Relaxed crystal structures

Sc5Mg4 (I4/mmm), relaxed in PBEsol:
{"group": "I4/mmm", "cell": {"a": 9.585, "c": 4.512}, "sites": [["Sc", "2a", 0, 0, 0], ["Sc", "8h", 0.3345, 0.3345, 0], ["Mg", "8i", 0.3351, 0, 0]]}
